Relaxed structures: P41212 TeO2(101) on P63mc MgTe(10-10)

3 cells of TeO2(101) on 4 of MgTe(10-10), with [10-1] along [1-210]; the film is strained by +3.8% and +1.5% in the plane and −3.1% along its normal. The learned potential PET-MAD placed the film on the substrate, for up to three pairs of terminations. DFT then relaxed up to 6 Å on each side of the interface, with the rest of the substrate held and the rest of the film rigid, and the same atoms of each slab alone.

The interface (40 Mg, 120 O and 100 Te atoms), relaxed in r2SCAN+rVV10:
260
Lattice="9.1088 0 0 0 14.8723 0 0 0 51.2" pbc="T T F"
Te 4.552 4.424 6.748
Te 9.107 4.424 6.748
Te 4.552 11.861 6.748
Te 9.107 11.861 6.748
Mg 0.001 6.939 7.607
Mg 4.556 6.939 7.607
Mg 0.001 14.375 7.607
Mg 4.556 14.375 7.607
Mg 2.276 3.749 8.171
Mg 6.831 3.749 8.171
Mg 2.276 11.185 8.171
Mg 6.831 11.185 8.171
Te 2.28 0.881 8.305
Te 6.834 0.881 8.305
Te 2.28 8.317 8.305
Te 6.834 8.317 8.305
Te 2.277 4.636 10.875
Te 6.832 4.636 10.875
Te 2.277 12.072 10.875
Te 6.832 12.072 10.875
Mg 2.276 7.42 10.966
Mg 6.83 7.42 10.966
Mg 2.276 14.856 10.966
Mg 6.83 14.856 10.966
Te 0 0.947 12.22
Te 4.554 0.947 12.22
Mg 0 3.738 12.22
Mg 4.554 3.738 12.22
Te 0 8.383 12.22
Te 4.554 8.383 12.22
Mg 0 11.174 12.22
Mg 4.554 11.174 12.22
Mg 0 0.02 14.849
Mg 4.554 0.02 14.849
Te 0 4.665 14.849
Te 4.554 4.665 14.849
Mg 0 7.456 14.849
Mg 4.554 7.456 14.849
Te 0 12.101 14.849
Te 4.554 12.101 14.849
Te 2.277 0.947 16.164
Te 6.832 0.947 16.164
Mg 2.277 3.738 16.164
Mg 6.832 3.738 16.164
Te 2.277 8.383 16.164
Te 6.832 8.383 16.164
Mg 2.277 11.174 16.164
Mg 6.832 11.174 16.164
Mg 2.277 0.02 18.794
Mg 6.832 0.02 18.794
Te 2.277 4.665 18.794
Te 6.832 4.665 18.794
Mg 2.277 7.456 18.794
Mg 6.832 7.456 18.794
Te 2.277 12.101 18.794
Te 6.832 12.101 18.794
Te 4.562 0.991 20.036
Te 9.101 0.929 20.129
Mg 9.088 3.718 20.109
Te 4.57 8.394 20.067
Te 9.099 8.4 20.097
Mg 4.574 11.182 20.127
Mg 9.094 11.188 20.098
Mg 4.573 3.791 20.175
Mg 4.406 14.852 22.58
Te 8.868 4.641 22.72
Mg 8.938 7.438 22.721
Mg 4.802 7.451 22.672
Te 0.044 12.185 22.717
Mg 9.064 0.113 22.809
Te 4.591 12.059 22.803
Te 4.844 4.639 22.859
Mg 2.206 10.728 23.582
Mg 2.242 4.144 23.709
Te 2.261 1.338 23.782
Te 2.33 7.958 23.816
Te 6.654 0.833 24.053
Mg 6.997 11.166 24.137
Te 6.847 8.42 24.265
Mg 7.033 3.757 24.687
O 2.39 10.897 25.497
O 2.296 4.692 25.6
O 6.793 5.346 25.884
O 7.141 11.713 26.003
O 7.965 2.649 26.136
Te 3.85 5.568 26.116
O 2.542 13.936 26.084
Te 3.901 0.344 26.209
Te 3.995 10.519 26.273
O 9.079 14.725 26.666
O 9.059 9.766 26.918
Te 0.915 13.096 26.971
Te 7.478 1.042 27.107
O 4.533 4.11 27.13
Te 0.614 8.032 27.099
O 3.519 8.925 27.137
Te 0.763 3.153 27.154
O 9.066 4.873 27.367
O 4.847 14.121 27.504
O 3.22 1.604 27.566
Te 7.383 10.851 27.616
Te 7.163 5.543 27.667
O 2.915 6.39 27.676
O 3.468 11.683 27.709
O 5.533 7.04 27.837
O 8.09 7.255 27.844
O 8.815 1.953 28.321
O 6.011 2.239 28.279
O 8.667 12.052 28.295
O 1.673 13.552 28.636
Te 4.286 2.777 28.743
Te 4.003 7.611 28.735
O 6.103 12.138 28.718
O 1.753 3.558 28.768
O 1.346 8.322 28.823
Te 4.382 12.832 28.976
Te 1.275 0.278 30.005
Te 1.274 5.174 29.985
O 4.074 5.976 30.043
Te 1.246 10.17 30.029
O 4.09 1.081 30.068
O 4.019 10.979 30.113
O 8.596 4.641 30.246
O 8.605 14.587 30.222
O 8.542 9.703 30.285
O 5.955 4.182 30.706
O 5.931 9.114 30.658
O 5.976 14.111 30.718
Te 7.475 12.961 30.944
Te 7.438 3.026 30.966
Te 7.44 8.029 30.957
O 2.222 4.131 31.242
O 2.222 9.088 31.242
O 2.222 14.046 31.242
O 0.848 1.689 31.508
O 0.848 6.646 31.508
O 0.848 11.604 31.508
Te 4.681 0.554 31.786
Te 4.681 5.511 31.786
Te 4.681 10.469 31.786
O 6.148 1.724 32.01
O 6.148 6.681 32.01
O 6.148 11.638 32.01
O 3.529 2.188 32.6
O 3.529 7.146 32.6
O 3.529 12.103 32.6
O 8.038 3.491 32.692
O 8.038 8.449 32.692
O 8.038 13.406 32.692
Te 1.735 2.777 32.772
Te 1.735 7.734 32.772
Te 1.735 12.692 32.772
Te 7.788 0.265 33.933
Te 7.788 5.223 33.933
Te 7.788 10.18 33.933
O 1.442 1.075 34.023
O 1.442 6.033 34.023
O 1.442 10.99 34.023
O 5.971 4.761 34.183
O 5.971 9.718 34.183
O 5.971 14.676 34.183
O 3.374 4.194 34.658
O 3.374 9.151 34.658
O 3.374 14.109 34.658
Te 4.87 3.028 34.885
Te 4.87 7.985 34.885
Te 4.87 12.943 34.885
O 8.752 4.131 35.16
O 8.752 9.088 35.16
O 8.752 14.046 35.16
O 7.378 1.689 35.426
O 7.378 6.646 35.426
O 7.378 11.604 35.426
Te 2.103 0.554 35.704
Te 2.103 5.511 35.704
Te 2.103 10.469 35.704
O 3.569 1.724 35.928
O 3.569 6.681 35.928
O 3.569 11.638 35.928
O 0.951 2.188 36.518
O 0.951 7.146 36.518
O 0.951 12.103 36.518
O 5.459 3.491 36.61
O 5.459 8.449 36.61
O 5.459 13.406 36.61
Te 8.265 2.777 36.69
Te 8.265 7.734 36.69
Te 8.265 12.692 36.69
Te 5.209 0.265 37.851
O 7.972 1.075 37.941
Te 5.209 5.223 37.851
O 7.972 6.033 37.941
Te 5.209 10.18 37.851
O 7.972 10.99 37.941
O 3.393 4.761 38.101
O 3.393 9.718 38.101
O 3.393 14.676 38.101
O 0.795 4.194 38.576
O 0.795 9.151 38.576
O 0.795 14.109 38.576
Te 2.291 3.028 38.803
Te 2.291 7.985 38.803
Te 2.291 12.943 38.803
O 6.173 4.131 39.078
O 6.173 9.088 39.078
O 6.173 14.046 39.078
O 4.799 1.689 39.344
O 4.799 6.646 39.344
O 4.799 11.604 39.344
Te 8.633 0.554 39.622
Te 8.633 5.511 39.622
Te 8.633 10.469 39.622
O 1.037 1.707 39.846
O 1.037 6.665 39.846
O 1.037 11.622 39.846
O 7.51 2.242 40.388
O 7.51 7.199 40.388
O 7.51 12.157 40.388
O 2.973 3.486 40.519
O 2.973 8.444 40.519
O 2.973 13.401 40.519
Te 5.718 2.755 40.619
Te 5.718 7.713 40.619
Te 5.718 12.67 40.619
Te 2.632 0.257 41.7
O 0.861 4.65 41.748
Te 2.632 5.215 41.7
O 0.861 9.607 41.748
Te 2.632 10.172 41.7
O 0.861 14.565 41.748
O 5.423 1.089 41.954
O 5.423 6.046 41.954
O 5.423 11.004 41.954
O 7.523 4.549 42.664
O 7.523 9.507 42.664
O 7.523 14.464 42.664
Te 8.791 3.144 42.846
Te 8.791 8.102 42.846
Te 8.791 13.059 42.846
O 3.462 4.089 43.069
O 3.462 9.047 43.069
O 3.462 14.004 43.069
O 2.051 1.548 43.246
O 2.051 6.506 43.246
O 2.051 11.463 43.246
Te 6.078 0.764 43.709
Te 6.078 5.721 43.709
Te 6.078 10.679 43.709
O 7.336 2.139 43.983
O 7.336 7.097 43.983
O 7.336 12.054 43.983
O 0.722 3.606 44.338
O 0.722 8.564 44.338
O 0.722 13.521 44.338
O 4.579 2.011 44.449
Te 2.817 2.818 44.416
O 4.579 6.969 44.449
Te 2.817 7.775 44.416
O 4.579 11.926 44.449
Te 2.817 12.733 44.416

The strained slab of P41212 TeO2(101) alone (120 O and 60 Te atoms), relaxed in r2SCAN+rVV10:
180
Lattice="9.1088 0 0 0 14.8723 0 0 0 32" pbc="T T F"
Te 4.201 0.321 6.899
O 2.451 4.467 6.862
Te 4.201 5.279 6.899
O 2.451 9.425 6.862
Te 4.201 10.236 6.899
O 2.451 14.382 6.862
O 6.289 1.103 6.965
O 6.289 6.06 6.965
O 6.289 11.018 6.964
O 8.835 4.698 7.344
O 8.835 9.656 7.344
O 8.835 14.613 7.344
Te 0.93 3.277 7.601
Te 0.931 8.234 7.601
Te 0.931 13.191 7.601
O 4.948 4.005 8.059
O 4.947 8.962 8.059
O 4.948 13.919 8.059
O 3.557 1.601 8.218
O 3.556 6.558 8.218
O 3.557 11.516 8.218
Te 7.338 0.69 8.456
Te 7.338 5.647 8.457
Te 7.338 10.605 8.456
O 8.533 2.142 8.615
O 8.533 7.1 8.615
O 8.533 12.057 8.615
O 1.579 3.567 9.351
O 1.579 8.524 9.352
O 1.579 13.481 9.351
O 6.1 2.119 9.572
Te 4.352 2.73 9.594
O 6.099 7.076 9.573
Te 4.351 7.688 9.595
O 6.1 12.034 9.572
Te 4.352 12.645 9.594
Te 1.282 0.26 10.724
Te 1.282 5.218 10.724
Te 1.282 10.175 10.724
O 3.963 1.028 10.808
O 3.963 5.986 10.808
O 3.963 10.943 10.808
O 8.606 4.692 10.969
O 8.606 9.649 10.969
O 8.606 14.607 10.969
O 5.948 4.187 11.419
O 5.948 9.145 11.42
O 5.949 14.102 11.42
Te 7.44 3.028 11.665
Te 7.44 7.986 11.665
Te 7.44 12.943 11.665
O 2.216 4.119 11.953
O 2.216 9.076 11.953
O 2.216 14.034 11.953
O 0.841 1.677 12.22
O 0.841 6.634 12.22
O 0.841 11.592 12.22
Te 4.675 0.542 12.498
Te 4.675 5.499 12.498
Te 4.675 10.457 12.498
O 6.141 1.712 12.722
O 6.141 6.669 12.722
O 6.141 11.626 12.722
O 3.523 2.176 13.311
O 3.523 7.134 13.311
O 3.523 12.091 13.311
O 8.032 3.479 13.403
O 8.032 8.437 13.403
O 8.032 13.394 13.403
Te 1.729 2.765 13.484
Te 1.729 7.722 13.484
Te 1.729 12.68 13.484
Te 7.781 0.253 14.645
Te 7.781 5.211 14.645
Te 7.781 10.168 14.645
O 1.436 1.063 14.734
O 1.436 6.021 14.734
O 1.436 10.978 14.734
O 5.965 4.749 14.895
O 5.965 9.706 14.895
O 5.965 14.664 14.895
O 3.368 4.182 15.369
O 3.368 9.139 15.369
O 3.368 14.097 15.369
Te 4.863 3.016 15.597
Te 4.863 7.973 15.597
Te 4.863 12.931 15.597
O 8.746 4.119 15.871
O 8.746 9.076 15.871
O 8.746 14.034 15.871
O 7.371 1.677 16.138
O 7.371 6.634 16.138
O 7.371 11.592 16.138
Te 2.096 0.542 16.416
Te 2.096 5.499 16.416
Te 2.096 10.457 16.416
O 3.563 1.712 16.64
O 3.563 6.669 16.64
O 3.563 11.626 16.64
O 0.944 2.176 17.229
O 0.944 7.134 17.229
O 0.944 12.091 17.229
O 5.453 3.479 17.322
O 5.453 8.437 17.322
O 5.453 13.394 17.322
Te 8.259 2.765 17.402
Te 8.259 7.722 17.402
Te 8.259 12.68 17.402
Te 5.203 0.253 18.562
Te 5.203 5.211 18.562
Te 5.203 10.168 18.562
O 7.966 1.063 18.652
O 7.966 6.021 18.652
O 7.966 10.978 18.652
O 3.386 4.749 18.813
O 3.386 9.706 18.813
O 3.386 14.664 18.813
O 0.789 4.182 19.287
O 0.789 9.139 19.287
O 0.789 14.097 19.287
Te 2.285 3.016 19.515
Te 2.285 7.973 19.515
Te 2.285 12.931 19.515
O 6.167 4.119 19.789
O 6.167 9.076 19.789
O 6.167 14.034 19.789
O 4.793 1.677 20.056
O 4.793 6.634 20.056
O 4.793 11.592 20.056
Te 8.627 0.542 20.334
Te 8.627 5.499 20.334
Te 8.627 10.457 20.334
O 1.031 1.695 20.558
O 1.031 6.653 20.558
O 1.031 11.61 20.558
O 7.504 2.23 21.099
O 7.504 7.187 21.099
O 7.504 12.145 21.099
O 2.967 3.474 21.23
O 2.967 8.431 21.23
O 2.967 13.389 21.23
Te 5.712 2.743 21.33
Te 5.712 7.701 21.33
Te 5.712 12.658 21.33
Te 2.626 0.245 22.411
Te 2.626 5.203 22.411
Te 2.626 10.16 22.411
O 0.855 4.638 22.459
O 0.855 9.595 22.459
O 0.855 14.553 22.459
O 5.416 1.077 22.665
O 5.416 6.034 22.665
O 5.416 10.992 22.665
O 7.517 4.537 23.375
O 7.517 9.495 23.375
O 7.517 14.452 23.375
Te 8.785 3.132 23.557
Te 8.785 8.09 23.557
Te 8.785 13.047 23.557
O 3.455 4.077 23.78
O 3.455 9.035 23.78
O 3.455 13.992 23.78
O 2.045 1.536 23.958
O 2.045 6.494 23.958
O 2.045 11.451 23.958
Te 6.072 0.752 24.421
Te 6.072 5.709 24.421
Te 6.072 10.667 24.421
O 7.33 2.127 24.694
O 7.33 7.085 24.694
O 7.33 12.042 24.694
O 0.716 3.594 25.049
O 0.716 8.552 25.049
O 0.716 13.509 25.049
Te 2.811 2.806 25.128
Te 2.811 7.763 25.128
Te 2.811 12.721 25.128
O 4.572 1.999 25.161
O 4.572 6.957 25.161
O 4.572 11.914 25.161
